Relaxed point defects in Zr2Ge3 (Immm)

Each is one defect in a periodic cell, named by the atoms that it adds and removes. Nearby atoms may have rearranged, and its site needn't be the most stable one. Unless it was free, the lattice is the bulk crystal's, which may come from another functional.

One Zr vacancy (Ge36Zr23), relaxed in r2SCAN:
59
Lattice="0 7.5279 6.6839 0 -15.0557 0 11.2096 0 0" pbc="T T T"
Zr 3.761 -13.29 0
Zr 7.449 -13.29 0
Ge 1.755 -11.438 0
Ge 9.455 -11.438 0
Ge 5.605 -11.264 0
Zr 0 -9.3 0
Zr 3.7 -9.288 0
Zr 7.51 -9.288 0
Zr 0 -5.773 0
Zr 3.721 -5.78 0
Zr 7.489 -5.78 0
Ge 1.859 -3.751 0
Ge 5.605 -3.785 0
Ge 9.351 -3.751 0
Zr 3.75 -1.775 0
Zr 7.46 -1.775 0
Zr 0 -1.726 0
Ge 1.808 -7.531 1.311
Ge 5.605 -7.545 1.289
Ge 9.402 -7.531 1.311
Ge 1.936 0.028 1.27
Ge 5.605 -0.013 1.305
Ge 9.273 0.028 1.27
Ge 0 -11.317 2.012
Ge 3.718 -11.294 2.035
Ge 7.491 -11.294 2.035
Ge 0 -3.763 2.053
Ge 3.738 -3.769 2.054
Ge 7.471 -3.769 2.054
Ge 0 0.007 2.953
Zr 1.851 -9.539 3.344
Zr 5.605 -9.547 3.338
Zr 9.359 -9.539 3.344
Ge 3.728 -7.545 3.28
Ge 7.482 -7.545 3.28
Zr 1.869 -5.518 3.344
Zr 9.341 -5.518 3.344
Zr 1.851 -2.011 3.339
Zr 5.605 -2.019 3.346
Zr 9.359 -2.011 3.339
Zr 1.869 2.009 3.34
Zr 5.605 2.001 3.332
Zr 9.341 2.009 3.34
Zr 5.605 -5.527 3.352
Ge 3.728 -0.017 3.404
Ge 7.482 -0.017 3.404
Ge 0 -7.521 3.731
Ge 3.718 -3.766 4.649
Ge 7.491 -3.766 4.649
Ge 0 3.765 4.631
Ge 3.738 3.759 4.63
Ge 7.471 3.759 4.63
Ge 0 -3.789 4.672
Ge 1.936 -7.5 5.414
Ge 5.605 -7.541 5.379
Ge 9.273 -7.5 5.414
Ge 1.808 -0.003 5.373
Ge 5.605 -0.017 5.395
Ge 9.402 -0.003 5.373

One Ge vacancy (Ge35Zr24), relaxed in r2SCAN:
59
Lattice="0 7.5279 6.6839 0 -15.0557 0 11.2096 0 0" pbc="T T T"
Zr 0.026 -13.252 0.041
Zr 0.026 -9.331 0.041
Zr 11.186 -5.747 0.008
Zr 11.186 -1.781 0.008
Ge 5.583 -3.764 0.562
Ge 9.529 -11.292 1.006
Ge 9.128 -7.513 1.228
Ge 9.128 -0.015 1.228
Ge 1.444 -11.292 1.289
Ge 5.577 -7.554 1.342
Ge 2.134 -7.511 1.265
Ge 2.134 -0.016 1.265
Ge 5.577 0.026 1.342
Ge 3.949 -11.292 1.979
Ge 7.214 -11.292 1.984
Ge 11.201 -3.764 2.011
Ge 7.648 -3.764 2.067
Ge 3.647 -3.764 2.267
Ge 0.008 -7.618 2.664
Ge 0.008 0.091 2.664
Zr 1.955 -9.483 3.325
Zr 9.313 -9.54 3.315
Zr 1.784 -5.57 3.343
Zr 9.391 -5.581 3.295
Zr 5.64 -5.502 3.336
Zr 1.784 -1.957 3.343
Zr 5.64 -2.025 3.336
Zr 9.391 -1.946 3.295
Zr 1.955 1.956 3.325
Zr 9.313 2.012 3.315
Zr 5.575 -9.471 3.369
Zr 5.575 1.944 3.369
Ge 7.488 -7.52 3.574
Ge 7.488 -0.007 3.574
Ge 3.73 -7.435 3.903
Ge 3.73 -0.092 3.903
Ge 0.064 3.764 4.361
Ge 3.803 3.764 4.626
Ge 7.317 3.764 4.598
Ge 7.76 -3.764 4.681
Ge 11.018 -3.764 4.666
Ge 1.631 -7.532 5.39
Ge 9.488 -7.486 5.364
Ge 2.299 -3.764 5.394
Ge 1.631 0.004 5.39
Ge 9.488 -0.041 5.364
Ge 5.697 -7.552 5.501
Ge 5.697 0.025 5.501
Ge 5.434 -3.764 5.657
Ge 9.368 3.764 6.144
Ge 1.858 3.764 6.513
Zr 3.735 -5.736 6.626
Zr 3.735 -1.792 6.626
Zr 7.48 -5.677 6.659
Zr 7.48 -1.851 6.659
Zr 3.766 1.799 6.666
Zr 7.469 1.822 6.662
Zr 3.766 5.729 6.666
Zr 7.469 5.706 6.662
